Relaxed structures: R-3m PtCoO2(01-12) on I-42d CdSnP2(100)

4 cells of PtCoO2(01-12) on 1 of CdSnP2(100), with [01-1-1] along [010]; the film is strained by +2.7% and −4.0% in the plane and +1.3% along its normal. The learned potential PET-MAD placed the film on the substrate, for up to three pairs of terminations. DFT then relaxed up to 6 Å on each side of the interface, with the rest of the substrate held and the rest of the film rigid, and the same atoms of each slab alone.

The interface (16 Cd, 20 Co, 40 O, 32 P, 20 Pt and 16 Sn atoms), relaxed in r2SCAN+rVV10:
144
Lattice="5.9115 0 0 0 11.5636 0 0 0 48" pbc="T T F"
P 3.879 8.161 6.63
P 2.323 9.686 6.708
Sn 3.438 0.091 8.09
Sn 0.063 8.886 8.099
Cd 3.311 6.327 8.309
Cd 5.4 2.183 8.504
P 1.642 1.321 9.498
P 4.406 4.334 9.527
P 1.308 7.211 9.556
P 4.55 10.14 9.765
Sn 2.901 2.884 11.025
Cd 2.915 8.645 11.037
Cd 0.101 0.061 11.134
Sn 5.895 5.75 11.062
P 4.387 1.445 12.537
P 1.478 4.336 12.49
P 4.48 7.227 12.537
P 1.478 10.118 12.583
Sn 2.956 0 14.014
Cd 0 2.891 14.014
Cd 2.956 5.782 14.014
Sn 0 8.673 14.014
P 4.434 10.118 15.446
P 1.524 1.445 15.492
P 4.434 4.336 15.539
P 1.431 7.227 15.492
Cd 0 0 16.97
Sn 2.956 2.891 16.97
Sn 0 5.782 16.97
Cd 2.956 8.673 16.97
P 4.387 1.445 18.448
P 1.478 4.336 18.402
P 4.48 7.227 18.448
P 1.478 10.118 18.494
Sn 2.956 0 19.926
Cd 0 2.891 19.926
Cd 2.956 5.782 19.926
Sn 0 8.673 19.926
P 1.524 1.445 21.404
P 1.431 7.227 21.404
P 4.434 10.118 21.357
P 4.434 4.336 21.45
Cd 0 0 22.882
Sn 2.956 2.891 22.882
Sn 0 5.782 22.882
Cd 2.956 8.673 22.882
P 1.478 4.336 24.313
P 4.387 1.445 24.359
P 4.48 7.227 24.359
P 1.478 10.118 24.406
Cd 0.017 2.882 25.83
Cd 2.687 6.037 25.754
Sn 3.046 11.475 25.82
Sn 5.851 8.726 25.884
P 4.383 4.64 26.937
P 1.596 1.331 27.213
P 1.267 7.297 27.466
P 4.455 10.146 27.478
Sn 3.122 3.014 28.309
Sn 5.457 5.951 28.851
Cd 2.518 8.947 28.929
Cd 0.376 11.482 29.038
P 0.956 3.871 29.372
P 5.295 2.367 29.496
O 3.345 4.462 30.75
O 3.296 7.447 30.749
O 3.314 10.252 30.761
O 3.24 1.543 30.872
Co 4.382 5.947 31.276
Pt 1.401 10.259 31.345
Co 4.304 0.146 31.42
Co 4.368 2.981 31.38
Co 4.338 8.827 31.42
Pt 1.484 4.49 31.482
Pt 1.439 7.426 31.462
Pt 1.41 1.531 31.553
O 5.445 4.481 31.972
O 5.435 7.389 31.969
O 5.428 10.267 31.972
O 5.399 1.554 32.065
O 3.805 0.121 33.242
O 3.818 5.93 33.179
O 3.821 8.824 33.227
O 3.795 3.056 33.264
Pt 1.933 0.118 33.812
Co 4.863 1.597 33.819
Co 4.883 4.493 33.772
Pt 1.95 5.922 33.786
Co 4.89 7.366 33.77
Pt 1.944 8.828 33.806
Co 4.9 10.261 33.788
Pt 1.937 3.057 33.863
O 0.049 0.145 34.369
O 0.037 3.042 34.372
O 0.056 5.933 34.352
O 0.06 8.817 34.363
O 4.345 1.597 35.626
O 4.348 4.492 35.599
O 4.348 7.377 35.599
O 4.349 10.268 35.603
Co 5.423 0.151 36.17
Pt 2.468 1.597 36.169
Co 5.423 3.042 36.17
Pt 2.468 4.488 36.169
Co 5.423 5.933 36.17
Pt 2.468 7.379 36.169
Co 5.423 8.824 36.17
Pt 2.468 10.27 36.169
O 0.584 1.597 36.724
O 0.584 4.488 36.724
O 0.584 7.379 36.724
O 0.584 10.27 36.724
O 4.878 0.151 37.966
O 4.878 3.042 37.966
O 4.878 5.933 37.966
O 4.878 8.823 37.966
Pt 2.991 0.15 38.499
Co 0.033 1.596 38.539
Pt 2.991 3.041 38.499
Co 0.033 4.487 38.539
Pt 2.991 5.932 38.499
Co 0.033 7.377 38.539
Pt 2.991 8.823 38.499
Co 0.033 10.268 38.539
O 1.107 0.15 39.084
O 1.107 3.041 39.084
O 1.107 5.932 39.084
O 1.107 8.823 39.084
O 5.41 1.594 40.354
O 5.41 4.485 40.354
O 5.41 7.376 40.354
O 5.41 10.267 40.354
Pt 3.487 1.597 40.818
Pt 3.487 4.488 40.818
Pt 3.487 7.379 40.818
Pt 3.487 10.27 40.818
Co 0.64 0.147 40.879
Co 0.64 3.038 40.879
Co 0.64 5.928 40.879
Co 0.64 8.819 40.879
O 1.651 1.592 41.444
O 1.651 4.483 41.444
O 1.651 7.374 41.444
O 1.651 10.265 41.444

The strained slab of R-3m PtCoO2(01-12) alone (20 Co, 40 O and 20 Pt atoms), relaxed in r2SCAN+rVV10:
80
Lattice="5.9115 0 0 0 11.5636 0 0 0 24" pbc="T T F"
O 3.19 1.66 6.703
O 3.19 4.551 6.703
O 3.19 7.441 6.703
O 3.19 10.332 6.703
Co 4.199 0.214 7.271
Pt 1.347 1.659 7.325
Co 4.199 3.105 7.271
Pt 1.347 4.55 7.325
Co 4.199 5.996 7.271
Pt 1.347 7.441 7.325
Co 4.199 8.887 7.271
Pt 1.347 10.332 7.325
O 5.338 1.66 7.808
O 5.338 4.551 7.808
O 5.338 7.441 7.808
O 5.338 10.332 7.808
O 3.748 0.214 9.079
O 3.748 3.105 9.079
O 3.748 5.996 9.079
O 3.748 8.887 9.08
Co 4.827 1.66 9.618
Co 4.827 4.551 9.618
Co 4.827 7.442 9.618
Co 4.827 10.333 9.618
Pt 1.874 0.214 9.653
Pt 1.874 3.105 9.653
Pt 1.874 5.996 9.653
Pt 1.874 8.887 9.653
O 5.903 0.215 10.196
O 5.903 3.106 10.196
O 5.903 5.996 10.196
O 5.903 8.887 10.196
O 4.286 1.66 11.441
O 4.286 4.551 11.441
O 4.286 7.442 11.441
O 4.286 10.333 11.441
Co 5.359 0.215 12.001
Pt 2.404 1.661 12.001
Co 5.359 3.106 12.001
Pt 2.404 4.551 12.001
Co 5.359 5.997 12.001
Pt 2.404 7.442 12.001
Co 5.359 8.887 12.001
Pt 2.404 10.333 12.001
O 0.52 1.66 12.555
O 0.52 4.551 12.555
O 0.52 7.442 12.555
O 0.52 10.333 12.555
O 4.814 0.214 13.797
O 4.814 3.105 13.797
O 4.814 5.996 13.797
O 4.814 8.887 13.797
Pt 2.927 0.214 14.33
Pt 2.927 3.104 14.33
Pt 2.927 5.995 14.33
Pt 2.927 8.886 14.33
Co 5.88 1.659 14.371
Co 5.88 4.55 14.371
Co 5.88 7.441 14.371
Co 5.88 10.332 14.371
O 1.043 0.214 14.915
O 1.043 3.104 14.915
O 1.043 5.995 14.915
O 1.043 8.886 14.915
O 5.346 1.658 16.185
O 5.346 4.548 16.185
O 5.346 7.439 16.185
O 5.346 10.33 16.185
Pt 3.424 1.66 16.649
Pt 3.424 4.551 16.649
Pt 3.424 7.442 16.649
Pt 3.424 10.333 16.649
Co 0.576 0.21 16.71
Co 0.576 3.101 16.71
Co 0.576 5.992 16.71
Co 0.576 8.883 16.71
O 1.587 1.656 17.275
O 1.587 4.546 17.275
O 1.587 7.437 17.275
O 1.587 10.328 17.275
